Relaxed structures from a DFT study of an adlayer of Cp on Al/Ni-terminated NiAl(110)

They can include metastable forms and reference structures, such as a clean host or a free molecule. Learned potentials proposed many of the starting structures, and made any amorphous part.

A slab (Al56C35H35Ni56), relaxed in rev-vdW-DF2 with the first 56 atoms held:
182
Lattice="14.112 0 0 -4.704 11.6418 0 0 0 25" pbc="T T F"
Ni 0 0 6
Ni 7.056 0 6
Al 4.704 0.832 6
Al 11.76 0.832 6
Ni 2.352 1.663 6
Ni 9.408 1.663 6
Al 0 2.495 6
Al 7.056 2.495 6
Ni 4.704 3.326 6
Ni 11.76 3.326 6
Al 2.352 4.158 6
Al 9.408 4.158 6
Ni 0 4.989 6
Ni 7.056 4.989 6
Al -2.352 5.821 6
Al 4.704 5.821 6
Ni 2.352 6.652 6
Ni 9.408 6.652 6
Al 0 7.484 6
Al 7.056 7.484 6
Ni -2.352 8.316 6
Ni 4.704 8.316 6
Al 2.352 9.147 6
Al 9.408 9.147 6
Ni 0 9.979 6
Ni 7.056 9.979 6
Al -2.352 10.81 6
Al 4.704 10.81 6
Ni 3.528 0 8.037
Ni 10.584 0 8.037
Al 1.176 0.832 8.037
Al 8.232 0.832 8.037
Ni 5.88 1.663 8.037
Ni 12.936 1.663 8.037
Al 3.528 2.495 8.037
Al 10.584 2.495 8.037
Ni 1.176 3.326 8.037
Ni 8.232 3.326 8.037
Al -1.176 4.158 8.037
Al 5.88 4.158 8.037
Ni 3.528 4.989 8.037
Ni 10.584 4.989 8.037
Al 1.176 5.821 8.037
Al 8.232 5.821 8.037
Ni -1.176 6.652 8.037
Ni 5.88 6.652 8.037
Al 3.528 7.484 8.037
Al 10.584 7.484 8.037
Ni 1.176 8.316 8.037
Ni 8.232 8.316 8.037
Al -1.176 9.147 8.037
Al 5.88 9.147 8.037
Ni -3.528 9.979 8.037
Ni 3.528 9.979 8.037
Al 1.176 10.81 8.037
Al 8.232 10.81 8.037
Al 0.039 2.469 10.029
Al 7.064 2.458 10.026
Al 2.351 4.105 10.05
Al 9.456 4.143 10.046
Al 4.743 5.801 10.029
Al 11.762 5.773 10.026
Al 0.04 7.463 10.035
Al 2.355 9.103 10.032
Al 9.456 9.132 10.043
Al -2.347 10.766 10.039
Al 4.745 10.786 10.028
Al 4.757 0.82 10.052
Al 11.758 0.774 10.052
Ni 2.382 1.637 10.064
Ni 9.428 1.635 10.1
Ni 4.721 3.3 10.1
Ni 11.772 3.284 10.063
Ni 0.022 4.953 10.096
Ni 7.084 4.968 10.065
Ni 2.368 6.617 10.065
Ni 9.429 6.627 10.107
Al 7.057 7.435 10.05
Ni -2.331 8.284 10.067
Ni 4.719 8.278 10.088
Ni 7.082 9.947 10.064
Ni 0.021 9.951 10.11
Ni -4.686 11.609 10.108
Ni 2.376 11.614 10.066
Ni 12.974 1.615 11.874
Ni 8.261 3.285 11.873
Ni 3.564 4.953 11.871
Ni -1.149 6.588 11.864
Ni 8.277 8.279 11.875
Ni 3.566 9.928 11.873
Ni -1.145 11.603 11.876
Ni 5.967 1.664 12.041
Ni 1.161 3.254 12.043
Ni 10.643 4.97 12.037
Ni 5.859 6.59 12.046
Ni 1.196 8.294 12.016
Ni 5.87 11.549 12.042
Ni -3.483 9.944 12.053
Al 1.25 0.792 12.173
Al 8.251 0.754 12.166
Al 3.576 2.443 12.201
Al 10.623 2.426 12.194
Al -1.175 4.079 12.162
Al 5.944 4.135 12.169
Al 1.222 5.762 12.187
Al 8.266 5.772 12.194
Al 3.531 7.43 12.18
Al 10.643 7.45 12.195
Al -1.157 9.075 12.18
Al 5.945 9.085 12.163
Al 8.269 10.748 12.211
Al 1.218 10.781 12.182
H 1.043 8.526 13.817
H 0.828 3.349 13.93
H 10.658 5.27 13.893
H 5.487 6.641 13.947
H -3.56 10.148 13.908
H 5.585 11.623 13.906
H 6.101 2.021 13.951
C 11.146 4.272 14.03
C 1.683 7.609 13.961
C -2.944 9.221 14.047
C 6.541 1.006 14.07
C 1.615 2.569 14.061
C 6.275 5.864 14.07
C 6.381 10.853 14.061
H 12.753 0.629 14.326
C 2.964 2.92 14.444
H 9.292 3.129 14.363
C 10.377 3.117 14.436
H 3.31 3.949 14.364
H 0.035 6.236 14.444
C 7.624 6.214 14.444
H 7.957 7.245 14.374
C 7.73 11.235 14.425
C 1.031 11.508 14.439
H -0.052 11.573 14.393
C 1.109 6.392 14.474
C 3.003 7.704 14.526
H 3.554 8.639 14.513
H -0.988 10.171 14.548
C 7.838 0.784 14.647
H 9.538 7.796 14.556
C 10.602 7.994 14.55
C -1.599 9.278 14.559
H 0.371 0.818 14.72
C 1.342 1.297 14.673
H 8.637 1.513 14.705
H 5.043 4.103 14.723
C 12.434 4.13 14.65
C 6.014 4.582 14.665
H -0.919 4.902 14.697
C 6.124 9.612 14.733
H 5.17 9.101 14.78
C 3.445 1.921 15.322
C 11.166 2.356 15.331
C 8.123 5.204 15.298
C 8.224 10.279 15.346
C 1.809 10.67 15.272
C 2.463 0.927 15.445
C 12.423 2.965 15.443
C 7.147 4.204 15.415
C 2.03 5.821 15.386
C 3.185 6.612 15.409
C -2.556 7.379 15.394
C -1.397 8.161 15.401
C 3.092 11.221 15.38
C 7.247 9.291 15.522
H 1.47 9.752 15.749
H 10.855 1.446 15.842
H 4.416 1.919 15.816
H 9.1 5.197 15.777
H 9.194 10.306 15.839
H 2.542 0.023 16.047
H -0.858 2.608 16.05
H 7.24 3.288 15.998
H 1.863 4.921 15.976
H 4.073 6.422 16.012
H 11.408 6.457 15.954
H -0.495 7.957 15.975
H 3.92 10.805 15.952
H 7.328 8.427 16.18

A slab (Al56C35H35Ni56), relaxed in rev-vdW-DF2 with the first 56 atoms held:
182
Lattice="14.112 0 0 -4.704 11.6418 0 0 0 25" pbc="T T F"
Ni 0 0 6
Ni 7.056 0 6
Al 4.704 0.832 6
Al 11.76 0.832 6
Ni 2.352 1.663 6
Ni 9.408 1.663 6
Al 0 2.495 6
Al 7.056 2.495 6
Ni 4.704 3.326 6
Ni 11.76 3.326 6
Al 2.352 4.158 6
Al 9.408 4.158 6
Ni 0 4.989 6
Ni 7.056 4.989 6
Al -2.352 5.821 6
Al 4.704 5.821 6
Ni 2.352 6.652 6
Ni 9.408 6.652 6
Al 0 7.484 6
Al 7.056 7.484 6
Ni -2.352 8.316 6
Ni 4.704 8.316 6
Al 2.352 9.147 6
Al 9.408 9.147 6
Ni 0 9.979 6
Ni 7.056 9.979 6
Al -2.352 10.81 6
Al 4.704 10.81 6
Ni 3.528 0 8.037
Ni 10.584 0 8.037
Al 1.176 0.832 8.037
Al 8.232 0.832 8.037
Ni 5.88 1.663 8.037
Ni 12.936 1.663 8.037
Al 3.528 2.495 8.037
Al 10.584 2.495 8.037
Ni 1.176 3.326 8.037
Ni 8.232 3.326 8.037
Al -1.176 4.158 8.037
Al 5.88 4.158 8.037
Ni 3.528 4.989 8.037
Ni 10.584 4.989 8.037
Al 1.176 5.821 8.037
Al 8.232 5.821 8.037
Ni -1.176 6.652 8.037
Ni 5.88 6.652 8.037
Al 3.528 7.484 8.037
Al 10.584 7.484 8.037
Ni 1.176 8.316 8.037
Ni 8.232 8.316 8.037
Al -1.176 9.147 8.037
Al 5.88 9.147 8.037
Ni -3.528 9.979 8.037
Ni 3.528 9.979 8.037
Al 1.176 10.81 8.037
Al 8.232 10.81 8.037
Al 11.759 0.775 10.046
Al 0.041 2.468 10.027
Al 7.065 2.458 10.028
Al 9.458 4.143 10.048
Al 4.742 5.801 10.03
Al 11.762 5.774 10.024
Al 0.042 7.465 10.039
Al 2.355 9.103 10.029
Al 9.453 9.129 10.04
Al -2.347 10.763 10.041
Al 4.744 10.785 10.029
Al 4.758 0.82 10.051
Ni 2.384 1.635 10.063
Ni 9.43 1.634 10.105
Ni 4.723 3.3 10.102
Ni 11.775 3.285 10.062
Al 2.352 4.103 10.051
Ni 0.022 4.955 10.098
Ni 7.085 4.968 10.066
Ni 2.366 6.616 10.065
Ni 9.427 6.627 10.103
Al 7.054 7.434 10.051
Ni -2.33 8.286 10.065
Ni 4.721 8.279 10.084
Ni 7.079 9.944 10.065
Ni 0.022 9.952 10.11
Ni -4.686 11.604 10.105
Ni 2.376 11.613 10.069
Ni 12.978 1.612 11.87
Ni 8.262 3.29 11.877
Ni 3.563 4.952 11.873
Ni -1.155 6.59 11.862
Ni 8.273 8.277 11.875
Ni 3.563 9.921 11.874
Ni -1.14 11.6 11.874
Ni 5.966 1.663 12.043
Ni 1.166 3.243 12.04
Ni 10.655 4.972 12.039
Ni 5.857 6.587 12.049
Ni 1.21 8.302 12.02
Ni 5.874 11.566 12.034
Ni -3.501 9.933 12.051
Al 1.254 0.782 12.168
Al 8.252 0.754 12.167
Al 3.578 2.438 12.205
Al 10.626 2.436 12.191
Al -1.168 4.072 12.159
Al 5.944 4.136 12.172
Al 1.218 5.755 12.186
Al 8.273 5.774 12.193
Al 3.526 7.426 12.173
Al 10.643 7.45 12.189
Al -1.156 9.078 12.185
Al 5.937 9.086 12.17
Al 8.26 10.747 12.203
Al 1.221 10.783 12.189
H 1.083 8.557 13.835
H 10.342 0.057 13.866
H 6.078 1.999 13.939
H 0.849 3.321 13.916
H 10.723 5.284 13.911
H -3.657 10.097 13.904
C 11.19 4.277 14.044
H 5.437 6.632 13.99
C 1.663 7.604 13.978
C -2.999 9.198 14.041
C 6.398 10.887 14.017
C 6.545 0.995 14.063
C 1.642 2.547 14.057
C 6.245 5.881 14.098
H 12.821 0.583 14.345
C 2.989 2.913 14.438
C 10.401 3.131 14.439
H 9.316 3.164 14.37
H 3.325 3.945 14.354
H -0.084 6.331 14.362
C 7.594 6.259 14.441
C 0.999 6.403 14.422
H 7.909 7.295 14.362
C 7.748 11.205 14.432
H -0.017 11.522 14.426
C -1.649 9.324 14.531
H -1.103 10.258 14.509
C 1.067 11.483 14.455
C 7.853 0.81 14.63
C 2.96 7.599 14.593
H 9.562 7.686 14.583
C 10.61 7.958 14.576
H 3.594 8.478 14.622
H 0.414 0.789 14.732
C 1.377 1.283 14.687
H 8.631 1.563 14.673
C -1.634 4.104 14.657
C 6.03 4.584 14.682
H -0.853 4.853 14.709
H 5.069 9.222 14.695
C 6.061 9.657 14.674
H 5.074 4.079 14.757
C 3.475 1.928 15.331
C 11.179 2.343 15.319
C 8.142 5.248 15.262
C 1.854 5.744 15.342
C 1.871 10.675 15.293
C 12.448 2.927 15.433
C 7.192 4.224 15.395
C 3.052 6.463 15.431
C -2.509 7.402 15.414
C -1.387 8.237 15.396
C 8.163 10.226 15.368
C 3.14 11.259 15.384
C 2.498 0.932 15.466
C 7.136 9.284 15.508
H 9.133 5.257 15.71
H 10.854 1.433 15.82
H 4.444 1.938 15.827
H 1.558 9.758 15.788
H 1.62 4.83 15.887
H 9.115 10.208 15.896
H -0.838 2.548 16.032
H 7.321 3.304 15.963
H 3.91 6.199 16.047
H -2.607 6.482 15.99
H -0.47 8.083 15.961
H 3.981 10.875 15.959
H 2.579 0.04 16.085
H 7.152 8.418 16.167

A slab (Al56C40H40Ni56), relaxed in rev-vdW-DF2 with the first 56 atoms held:
192
Lattice="14.112 0 0 -4.704 11.6418 0 0 0 25" pbc="T T F"
Ni 0 0 6
Ni 7.056 0 6
Al 4.704 0.832 6
Al 11.76 0.832 6
Ni 2.352 1.663 6
Ni 9.408 1.663 6
Al 0 2.495 6
Al 7.056 2.495 6
Ni 4.704 3.326 6
Ni 11.76 3.326 6
Al 2.352 4.158 6
Al 9.408 4.158 6
Ni 0 4.989 6
Ni 7.056 4.989 6
Al -2.352 5.821 6
Al 4.704 5.821 6
Ni 2.352 6.652 6
Ni 9.408 6.652 6
Al 0 7.484 6
Al 7.056 7.484 6
Ni -2.352 8.316 6
Ni 4.704 8.316 6
Al 2.352 9.147 6
Al 9.408 9.147 6
Ni 0 9.979 6
Ni 7.056 9.979 6
Al -2.352 10.81 6
Al 4.704 10.81 6
Ni 3.528 0 8.037
Ni 10.584 0 8.037
Al 1.176 0.832 8.037
Al 8.232 0.832 8.037
Ni 5.88 1.663 8.037
Ni 12.936 1.663 8.037
Al 3.528 2.495 8.037
Al 10.584 2.495 8.037
Ni 1.176 3.326 8.037
Ni 8.232 3.326 8.037
Al -1.176 4.158 8.037
Al 5.88 4.158 8.037
Ni 3.528 4.989 8.037
Ni 10.584 4.989 8.037
Al 1.176 5.821 8.037
Al 8.232 5.821 8.037
Ni -1.176 6.652 8.037
Ni 5.88 6.652 8.037
Al 3.528 7.484 8.037
Al 10.584 7.484 8.037
Ni 1.176 8.316 8.037
Ni 8.232 8.316 8.037
Al -1.176 9.147 8.037
Al 5.88 9.147 8.037
Ni -3.528 9.979 8.037
Ni 3.528 9.979 8.037
Al 1.176 10.81 8.037
Al 8.232 10.81 8.037
Al 4.729 0.84 10.037
Al 11.768 0.832 10.027
Ni 2.39 1.681 10.046
Ni 9.4 1.671 10.007
Al -0.023 2.43 10.027
Al 7.018 2.504 10.044
Al 9.434 4.173 10.011
Al 4.718 5.81 10.04
Al 11.738 5.815 10.014
Al 7.074 7.499 10.017
Ni 4.76 8.354 10.035
Al -2.369 10.778 10.05
Al 4.735 10.831 10.027
Ni 7.059 0.022 10.144
Ni 11.826 3.33 10.088
Al 2.352 4.158 10.078
Ni -0.06 4.941 10.069
Ni 7.099 5.013 10.059
Ni 2.365 6.644 10.12
Ni 9.381 6.641 10.076
Al 0.001 7.468 10.059
Ni -2.352 8.316 10.085
Al 2.351 9.146 10.054
Al 9.415 9.12 10.062
Ni -0.012 9.956 10.114
Ni 7.046 9.979 10.091
Ni 9.371 11.564 10.091
Ni 4.651 3.3 10.173
Ni 3.542 0.016 11.865
Ni 1.065 3.271 11.885
Ni 8.264 3.362 11.869
Ni 10.605 5.003 11.944
Ni -1.257 6.581 11.916
Ni 5.97 6.714 11.896
Ni 3.618 10.051 11.899
Ni 10.601 0.028 11.956
Al 1.197 0.821 11.996
Ni 12.905 1.58 12.046
Al 10.557 2.554 12.009
Ni 3.559 5.037 12.031
Al 3.623 7.559 12.019
Ni 1.203 8.215 12.016
Ni 8.18 8.3 11.958
Al 8.293 0.881 12.141
Ni 5.835 1.717 12.061
Al 5.91 4.214 12.08
Al 1.103 5.755 12.062
Ni -3.581 9.945 12.056
Al 1.205 10.756 12.129
Al 10.566 7.462 12.187
Al -1.16 9.065 12.25
Al 8.185 10.773 12.222
Al 3.434 2.506 12.447
Al 8.252 5.775 12.477
Al -1.191 4.146 12.571
Al 5.861 9.146 12.604
H 13.1 1.709 13.778
H -3.553 10.362 13.768
C 12.439 0.807 14.039
C -2.939 9.446 14.034
C 5.492 0.591 14.143
C 6.344 1.73 14.126
C 3.175 5.612 14.154
C 1.75 5.744 14.192
C 3.734 6.919 14.209
C 1.427 7.14 14.165
C 2.666 7.86 14.183
H -1.076 10.628 14.241
H 4.42 0.641 14.317
C 7.694 1.254 14.347
H 10.516 1.998 14.338
C 1.596 11.054 14.336
H 6.032 2.725 14.418
H 2.138 3.307 14.368
H 3.725 4.72 14.427
H 4.777 7.15 14.415
H 0.446 7.539 14.417
H 2.784 8.92 14.352
C -1.542 9.661 14.408
H 1.312 0.859 14.455
H 1.067 4.952 14.499
H 5.9 10.499 14.53
C 2.951 11.501 14.485
H 8.526 1.904 14.611
C 2.855 2.503 14.586
H 11.802 3.632 14.609
C 8.158 5.71 14.594
H 8.097 6.803 14.586
H 8.011 8.901 14.61
C 11.186 1.215 14.695
C -1.311 4.083 14.72
H 1.201 10.105 14.694
H 3.819 10.886 14.694
H -1.877 6.265 14.769
C 5.84 9.428 14.786
C 2.184 1.259 14.97
H 5.967 5.338 15.031
H 10.35 5.391 15.043
H 9.644 8.099 14.983
C 10.657 8.485 14.957
H 9.373 11.143 14.956
C 8.394 11.604 15.039
C 7.001 5.022 15.164
C 9.321 5.081 15.2
C -1.312 5.458 15.224
C 7.092 8.775 15.176
H -0.231 2.284 15.623
C -0.415 3.355 15.626
C -1.292 8.884 15.568
C 3.785 2.754 15.698
H 4.436 3.619 15.815
C -2.457 8.179 15.894
C 4.929 9.12 15.891
C 11.132 0.672 15.963
C 7.457 4.037 16.017
C 8.895 4.062 16.027
H 3.923 9.503 16.035
H -0.369 8.89 16.148
C 2.701 0.787 16.151
C 7.605 11.537 16.169
C -0.478 5.538 16.313
C 6.912 8.073 16.345
C 3.699 1.721 16.602
H 6.84 3.354 16.601
H 9.538 3.409 16.618
C 0.078 4.232 16.562
H 10.337 0.823 16.692
H -2.576 7.489 16.726
H -2.304 11.519 16.67
H 7.65 7.45 16.849
C 5.572 8.306 16.797
H -0.242 6.436 16.883
H 7.841 10.973 17.07
H 0.773 3.979 17.362
H 4.289 1.622 17.513
H 5.137 7.911 17.715

A slab (Al56C40H40Ni56), relaxed in rev-vdW-DF2 with the first 56 atoms held:
192
Lattice="14.112 0 0 -4.704 11.6418 0 0 0 25" pbc="T T F"
Ni 0 0 6
Ni 7.056 0 6
Al 4.704 0.832 6
Al 11.76 0.832 6
Ni 2.352 1.663 6
Ni 9.408 1.663 6
Al 0 2.495 6
Al 7.056 2.495 6
Ni 4.704 3.326 6
Ni 11.76 3.326 6
Al 2.352 4.158 6
Al 9.408 4.158 6
Ni 0 4.989 6
Ni 7.056 4.989 6
Al -2.352 5.821 6
Al 4.704 5.821 6
Ni 2.352 6.652 6
Ni 9.408 6.652 6
Al 0 7.484 6
Al 7.056 7.484 6
Ni -2.352 8.316 6
Ni 4.704 8.316 6
Al 2.352 9.147 6
Al 9.408 9.147 6
Ni 0 9.979 6
Ni 7.056 9.979 6
Al -2.352 10.81 6
Al 4.704 10.81 6
Ni 3.528 0 8.037
Ni 10.584 0 8.037
Al 1.176 0.832 8.037
Al 8.232 0.832 8.037
Ni 5.88 1.663 8.037
Ni 12.936 1.663 8.037
Al 3.528 2.495 8.037
Al 10.584 2.495 8.037
Ni 1.176 3.326 8.037
Ni 8.232 3.326 8.037
Al -1.176 4.158 8.037
Al 5.88 4.158 8.037
Ni 3.528 4.989 8.037
Ni 10.584 4.989 8.037
Al 1.176 5.821 8.037
Al 8.232 5.821 8.037
Ni -1.176 6.652 8.037
Ni 5.88 6.652 8.037
Al 3.528 7.484 8.037
Al 10.584 7.484 8.037
Ni 1.176 8.316 8.037
Ni 8.232 8.316 8.037
Al -1.176 9.147 8.037
Al 5.88 9.147 8.037
Ni -3.528 9.979 8.037
Ni 3.528 9.979 8.037
Al 1.176 10.81 8.037
Al 8.232 10.81 8.037
Al 11.739 0.813 10.027
Al 4.754 0.858 10.021
Ni 2.371 1.649 10.037
Al 0.017 2.464 10.033
Ni 11.797 3.326 10.013
Al 9.418 4.16 10.015
Al 11.755 5.809 9.988
Al 7.06 7.475 10
Al 9.398 9.111 10.021
Al -2.357 10.767 10.031
Al 4.726 10.831 10.04
Ni 7.064 0.004 10.075
Ni 9.401 1.641 10.056
Al 7.054 2.499 10.06
Al 2.354 4.137 10.06
Ni -0.044 4.919 10.138
Ni 7.07 4.988 10.136
Al 4.736 5.825 10.071
Ni 9.375 6.623 10.073
Al 0.014 7.457 10.08
Ni -2.338 8.302 10.06
Ni 4.726 8.353 10.052
Al 2.345 9.13 10.05
Ni 0.026 9.952 10.124
Ni 7.027 9.969 10.086
Ni 9.398 11.595 10.096
Ni 4.753 3.353 10.183
Ni 2.368 6.654 10.155
Ni -1.114 11.631 11.817
Ni 12.909 1.655 11.881
Ni 8.254 3.404 11.912
Ni 10.634 5.006 11.892
Ni -1.272 6.546 11.915
Ni 8.189 8.249 11.929
Ni 3.555 10.007 11.885
Ni 5.87 1.738 12.033
Al 10.584 2.551 12.014
Ni 1.122 3.261 11.991
Ni 3.535 5.01 11.951
Ni 6.04 6.678 11.958
Ni -3.619 9.939 11.957
Ni 10.564 0.027 12.071
Al 1.236 0.777 12.101
Al 1.121 5.761 12.106
Al 3.653 7.493 12.126
Al 10.585 7.482 12.133
Ni 1.227 8.303 12.07
Al 8.191 10.785 12.126
Al 8.207 0.866 12.187
Al 3.494 2.459 12.178
Al -1.168 9.076 12.18
Al 5.907 9.132 12.236
Al 1.222 10.832 12.195
Al 5.866 4.254 12.55
Al -1.239 4.103 12.634
Al 8.363 5.822 12.689
H -3.721 10.318 13.638
H 5.691 1.95 13.79
H 0.952 3.27 13.798
C 1.669 2.402 13.877
C -3.102 9.381 13.866
C 6.374 1.052 13.954
C 1.925 8.112 14.15
H -1.285 10.562 14.105
C 0.888 7.135 14.168
C 5.942 11.489 14.184
H 9.927 0.648 14.329
H 0.083 0.877 14.251
C 1.134 1.126 14.329
C 1.493 5.838 14.309
H -0.168 7.329 14.322
C 3.181 7.405 14.294
C -1.724 9.582 14.287
H 9.805 3.358 14.413
C 2.895 6.02 14.373
H 10.07 5.979 14.375
H 1.798 9.162 14.388
C 12.025 0.045 14.523
H 8.23 2.167 14.495
C 2.938 2.541 14.546
H 6.263 6.73 14.53
C 5.638 10.114 14.532
H 12.471 1.036 14.551
C 7.668 1.237 14.559
H 3.544 3.44 14.581
H 11.729 3.378 14.633
H 7.163 4.18 14.55
H 0.968 4.949 14.649
H 3.632 5.258 14.595
H 4.117 7.839 14.633
H 4.619 9.739 14.614
H 0.046 11.301 14.55
C 1.105 11.515 14.566
C 6.111 4.479 14.721
C 9.144 5.497 14.727
H 9.408 8.12 14.733
C -1.438 3.907 14.824
H -2.155 6.049 14.801
C 10.443 8.442 14.772
C 6.806 9.521 15.036
C 7.847 10.486 15.023
C 9.358 4.084 15.089
C 5.918 5.884 15.125
C 2.002 0.603 15.313
C -1.572 5.287 15.306
C 3.099 1.456 15.435
H 6.899 8.493 15.381
H 8.86 10.327 15.386
C -1.533 8.832 15.481
C 7.832 0.25 15.556
C 1.998 11.069 15.567
C -0.587 3.259 15.828
C 5.529 3.714 15.823
C -2.716 8.134 15.76
H -0.36 2.2 15.887
H 5.611 2.635 15.934
H -2.877 11.345 15.9
C 8.61 6.083 15.966
H 3.929 1.327 16.124
H 8.357 7.13 16.119
H -0.63 8.822 16.09
H 8.684 0.162 16.228
C 5.22 5.93 16.306
H 1.821 10.249 16.262
C 8.967 3.867 16.383
C -0.811 5.452 16.435
H -2.88 7.452 16.592
C 4.994 4.581 16.749
C -0.21 4.187 16.768
H 4.903 6.828 16.837
H 8.992 2.916 16.916
C 8.5 5.112 16.928
H -0.663 6.38 16.986
H 0.421 3.993 17.636
H 4.511 4.296 17.684
H 8.099 5.25 17.932

A slab (Al56C40H40Ni56), relaxed in rev-vdW-DF2 with the first 56 atoms held:
192
Lattice="14.112 0 0 -4.704 11.6418 0 0 0 25" pbc="T T F"
Ni 0 0 6
Ni 7.056 0 6
Al 4.704 0.832 6
Al 11.76 0.832 6
Ni 2.352 1.663 6
Ni 9.408 1.663 6
Al 0 2.495 6
Al 7.056 2.495 6
Ni 4.704 3.326 6
Ni 11.76 3.326 6
Al 2.352 4.158 6
Al 9.408 4.158 6
Ni 0 4.989 6
Ni 7.056 4.989 6
Al -2.352 5.821 6
Al 4.704 5.821 6
Ni 2.352 6.652 6
Ni 9.408 6.652 6
Al 0 7.484 6
Al 7.056 7.484 6
Ni -2.352 8.316 6
Ni 4.704 8.316 6
Al 2.352 9.147 6
Al 9.408 9.147 6
Ni 0 9.979 6
Ni 7.056 9.979 6
Al -2.352 10.81 6
Al 4.704 10.81 6
Ni 3.528 0 8.037
Ni 10.584 0 8.037
Al 1.176 0.832 8.037
Al 8.232 0.832 8.037
Ni 5.88 1.663 8.037
Ni 12.936 1.663 8.037
Al 3.528 2.495 8.037
Al 10.584 2.495 8.037
Ni 1.176 3.326 8.037
Ni 8.232 3.326 8.037
Al -1.176 4.158 8.037
Al 5.88 4.158 8.037
Ni 3.528 4.989 8.037
Ni 10.584 4.989 8.037
Al 1.176 5.821 8.037
Al 8.232 5.821 8.037
Ni -1.176 6.652 8.037
Ni 5.88 6.652 8.037
Al 3.528 7.484 8.037
Al 10.584 7.484 8.037
Ni 1.176 8.316 8.037
Ni 8.232 8.316 8.037
Al -1.176 9.147 8.037
Al 5.88 9.147 8.037
Ni -3.528 9.979 8.037
Ni 3.528 9.979 8.037
Al 1.176 10.81 8.037
Al 8.232 10.81 8.037
Al 4.761 0.842 10.047
Al 11.745 0.803 10.045
Ni 9.41 1.637 10.042
Al 9.428 4.158 9.997
Al 4.718 5.82 10.04
Al 11.759 5.789 10.021
Ni 9.425 6.667 10.018
Al 7.055 7.467 9.996
Ni 4.712 8.337 10.049
Al 9.42 9.134 10.023
Al -2.352 10.764 10.032
Al 4.732 10.816 10.034
Ni 2.388 1.647 10.058
Al 0.035 2.478 10.055
Al 7.068 2.487 10.053
Ni 4.75 3.331 10.143
Ni 11.799 3.323 10.059
Al 2.359 4.132 10.074
Ni 7.039 4.966 10.078
Al 0.003 7.444 10.08
Ni -2.346 8.279 10.075
Al 2.343 9.119 10.052
Ni 0.022 9.939 10.12
Ni 7.043 9.965 10.079
Ni 2.363 11.626 10.077
Ni 9.414 11.607 10.102
Ni -0.016 4.928 10.151
Ni 2.35 6.644 10.152
Ni -1.123 11.59 11.847
Ni 12.932 1.643 11.885
Ni 8.289 3.386 11.897
Ni 3.588 5.013 11.947
Ni 10.584 4.973 11.938
Ni -1.255 6.526 11.94
Ni 5.934 6.676 11.931
Ni 8.197 8.296 11.879
Ni 3.577 9.981 11.883
Ni 5.925 1.76 12.037
Ni -3.577 9.931 11.98
Al 1.253 0.784 12.123
Al 10.563 2.5 12.055
Ni 1.163 3.297 12.051
Al 8.289 5.845 12.078
Ni 1.183 8.287 12.057
Ni 5.843 11.6 12.062
Al 8.226 0.839 12.161
Al 3.546 2.465 12.186
Al 1.157 5.766 12.188
Al 10.573 7.427 12.232
Al 3.606 7.472 12.171
Al -1.203 9.05 12.179
Al 1.228 10.809 12.202
Al 8.208 10.799 12.165
Al 5.92 9.109 12.264
Al 5.93 4.285 12.544
Al -1.251 4.08 12.587
H -3.722 10.239 13.721
H 5.873 1.978 13.811
C 6.523 1.055 13.945
C 1.762 2.461 13.934
H 1.031 3.327 13.87
C -3.172 9.261 13.901
H 10.017 0.058 14.081
C 1.294 8.006 14.16
C 6.162 11.004 14.153
H 0.234 0.869 14.316
H 7.595 3.939 14.339
C 2.726 8.056 14.324
H 12.485 0.854 14.448
C 1.277 1.163 14.375
H 11.652 2.821 14.42
C 0.906 6.64 14.417
H 0.649 8.844 14.41
H 3.271 8.994 14.403
H -1.209 10.2 14.392
H 0.106 11.385 14.439
H 7.279 6.612 14.514
H 9.184 8.004 14.498
C -1.838 9.316 14.475
C 1.19 11.49 14.455
C 7.485 11.453 14.518
C 7.804 1.146 14.603
H 8.467 2.01 14.569
C 3.052 2.626 14.566
H 3.638 3.545 14.584
C 6.653 4.423 14.648
H -0.12 6.31 14.582
C 3.199 6.757 14.616
C 10.244 8.219 14.613
C 2.069 5.891 14.68
C 6.02 9.678 14.711
C 12.396 3.55 14.761
H 11.101 5.393 14.82
H 4.229 6.479 14.835
H 5.092 9.12 14.8
H 2.088 4.85 14.99
C 6.753 5.832 15.063
C 2.194 0.644 15.316
C 11.897 4.821 15.287
C 8.097 10.447 15.29
C 3.27 1.526 15.425
C 7.203 9.365 15.401
C 2.046 10.941 15.442
C 7.91 0.074 15.516
C -1.788 8.39 15.538
C -3.029 7.739 15.626
C -0.748 3.106 15.749
C 5.898 3.779 15.719
H 9.086 10.495 15.74
H -0.274 2.134 15.797
H 5.741 2.708 15.812
H 7.395 8.445 15.948
H -2.638 11.367 15.886
H 4.123 1.401 16.087
H 1.826 10.076 16.066
H 9.127 3.882 16.237
C 6.046 6.001 16.231
H -0.937 8.23 16.199
H 4.04 11.55 16.196
H 10.529 1.563 16.309
C -1.459 5.169 16.402
H 10.794 6.996 16.365
C 5.512 4.727 16.636
C -0.571 4.106 16.696
H 5.897 6.939 16.767
C 10.563 2.375 17.033
C 9.867 3.579 16.978
H -1.541 6.076 16.991
H 0.118 4.067 17.539
H 4.923 4.547 17.535
C 11.365 2.396 18.201
C 10.221 4.357 18.164
H 9.809 5.334 18.415
H 12.028 1.596 18.529
C 11.133 3.628 18.9
H 11.6 3.923 19.837
